Relaxed crystal structures

MgCuAs (Cmcm), relaxed in r2SCAN:
{"group": "Cmcm", "cell": {"a": 3.935, "b": 28.196, "c": 3.817}, "sites": [["Cu", "4c", 0, 0.9722, 0.25], ["Cu", "4c", 0, 0.5303, 0.25], ["As", "4c", 0, 0.0818, 0.25], ["As", "4c", 0, 0.3053, 0.25], ["Mg", "4c", 0, 0.3956, 0.25], ["Mg", "4c", 0, 0.209, 0.25]]}

MgCuAs (P-3), relaxed in r2SCAN:
{"group": "P-3", "cell": {"a": 4.478, "c": 20.915}, "sites": [["Cu", "6g", 0.3288, 0.0029, 0.0484], ["As", "2d", "1/3", "2/3", 0.1393], ["Mg", "2d", "2/3", "1/3", 0.1719], ["As", "2d", "2/3", "1/3", 0.2945], ["Mg", "2d", "1/3", "2/3", 0.3055], ["As", "2d", "1/3", "2/3", 0.4411], ["Mg", "2d", "2/3", "1/3", 0.4227]]}

MgCuAs (P4/nmm), relaxed in r2SCAN:
{"group": "P4/nmm", "origin": 2, "cell": {"a": 3.844, "c": 21.312}, "sites": [["Cu", "2c", 0.25, 0.25, 0.0014], ["Cu", "4f", 0.75, 0.25, 0.0759], ["As", "2c", 0.25, 0.25, 0.1484], ["Mg", "2c", 0.25, 0.25, 0.3132], ["As", "2c", 0.25, 0.25, 0.4405], ["Mg", "2c", 0.25, 0.25, 0.571], ["As", "2c", 0.25, 0.25, 0.7017], ["Mg", "2c", 0.25, 0.25, 0.8223]]}

MgCuAs (R3), relaxed in r2SCAN:
{"group": "R3", "cell": {"a": 4.426, "c": 29.891}, "sites": [["Cu", "9b", 0.3299, -0.0062, 0], ["As", "3a", 0, 0, 0.0621], ["As", "3a", 0, 0, 0.8229], ["As", "3a", 0, 0, 0.2684], ["Mg", "3a", 0, 0, 0.4303], ["Mg", "3a", 0, 0, 0.1747], ["Mg", "3a", 0, 0, 0.9128]]}

MgCuAs (Pmmn), relaxed in r2SCAN:
{"group": "Pmmn", "origin": 2, "cell": {"a": 3.913, "b": 3.853, "c": 27.44}, "sites": [["As", "2b", 0.25, 0.75, 0.0566], ["Mg", "2b", 0.25, 0.75, 0.958], ["Cu", "2a", 0.25, 0.25, 0.1152], ["Cu", "2a", 0.25, 0.25, 0.8855], ["Cu", "2b", 0.25, 0.75, 0.1743], ["Cu", "2b", 0.25, 0.75, 0.8255], ["As", "2a", 0.25, 0.25, 0.2292], ["Mg", "2a", 0.25, 0.25, 0.3544], ["As", "2a", 0.25, 0.25, 0.4523], ["Mg", "2a", 0.25, 0.25, 0.5536], ["As", "2a", 0.25, 0.25, 0.6569], ["Mg", "2a", 0.25, 0.25, 0.7499]]}

MgCuAs (Pmmm), relaxed in r2SCAN:
{"group": "Pmmm", "cell": {"a": 3.928, "b": 3.839, "c": 27.906}, "sites": [["Mg", "1a", 0, 0, 0], ["As", "1f", 0.5, 0.5, 0], ["Mg", "2t", 0.5, 0.5, 0.0914], ["As", "2q", 0, 0, 0.1106], ["Cu", "2r", 0, 0.5, 0.1658], ["Cu", "2s", 0.5, 0, 0.1639], ["Cu", "2q", 0, 0, 0.2224], ["Cu", "2t", 0.5, 0.5, 0.2244], ["As", "2r", 0, 0.5, 0.2763], ["Mg", "2s", 0.5, 0, 0.2997], ["As", "2s", 0.5, 0, 0.391], ["Mg", "2r", 0, 0.5, 0.406], ["Mg", "1d", 0.5, 0, 0.5], ["As", "1g", 0, 0.5, 0.5]]}

MgCuAs (P4mm), relaxed in r2SCAN:
{"group": "P4mm", "cell": {"a": 3.871, "c": 27.654}, "sites": [["Cu", "1a", 0, 0, 0.0012], ["Cu", "1b", 0.5, 0.5, 1], ["Cu", "2c", 0.5, 0, 0.0579], ["As", "1a", 0, 0, 0.1127], ["Mg", "1b", 0.5, 0.5, 0.1352], ["As", "1b", 0.5, 0.5, 0.2282], ["Mg", "1a", 0, 0, 0.2396], ["Mg", "1b", 0.5, 0.5, 0.3298], ["As", "1a", 0, 0, 0.337], ["As", "1b", 0.5, 0.5, 0.4302], ["Mg", "1a", 0, 0, 0.4376], ["Mg", "1b", 0.5, 0.5, 0.5278], ["As", "1a", 0, 0, 0.5387], ["Mg", "1a", 0, 0, 0.6316], ["As", "1b", 0.5, 0.5, 0.6553], ["Cu", "2c", 0.5, 0, 0.7121], ["As", "1a", 0, 0, 0.772], ["Mg", "1b", 0.5, 0.5, 0.7875], ["Mg", "1a", 0, 0, 0.8695], ["As", "1b", 0.5, 0.5, 0.8852], ["Cu", "2c", 0.5, 0, 0.943]]}

MgCuAs (Pmm2), relaxed in r2SCAN:
{"group": "Pmm2", "cell": {"a": 3.816, "b": 3.958, "c": 24.457}, "sites": [["Cu", "1a", 0, 0, -0.0011], ["Cu", "1d", 0.5, 0.5, 0], ["Cu", "1b", 0, 0.5, 0.0652], ["Cu", "1c", 0.5, 0, 0.0617], ["As", "1a", 0, 0, 0.1318], ["Mg", "1d", 0.5, 0.5, 0.1435], ["Cu", "1c", 0.5, 0, 0.2101], ["As", "1d", 0.5, 0.5, 0.2602], ["Mg", "1a", 0, 0, 0.2913], ["As", "1a", 0, 0, 0.3961], ["Mg", "1d", 0.5, 0.5, 0.4081], ["Mg", "1a", 0, 0, 0.5098], ["As", "1d", 0.5, 0.5, 0.5186], ["As", "1a", 0, 0, 0.6232], ["Mg", "1d", 0.5, 0.5, 0.6312], ["Mg", "1a", 0, 0, 0.7335], ["As", "1d", 0.5, 0.5, 0.7453], ["Mg", "1d", 0.5, 0.5, 0.8496], ["As", "1a", 0, 0, 0.8734], ["Cu", "1b", 0, 0.5, 0.9348], ["Cu", "1c", 0.5, 0, 0.9355]]}

MgCuAs (Cmmm), relaxed in r2SCAN:
{"group": "Cmmm", "cell": {"a": 3.716, "b": 60.36, "c": 3.849}, "sites": [["As", "4i", 0, 0.0194, 0], ["Mg", "4i", 0, 0.0841, 0], ["As", "4i", 0, 0.1289, 0], ["Mg", "4i", 0, 0.1715, 0], ["Cu", "4i", 0, 0.2368, 0], ["Cu", "4i", 0, 0.2915, 0], ["Mg", "4j", 0, 0.4674, 0.5], ["As", "4j", 0, 0.4245, 0.5], ["Mg", "4j", 0, 0.3791, 0.5], ["As", "4j", 0, 0.3173, 0.5], ["Cu", "4j", 0, 0.2636, 0.5], ["Cu", "4j", 0, 0.2093, 0.5]]}
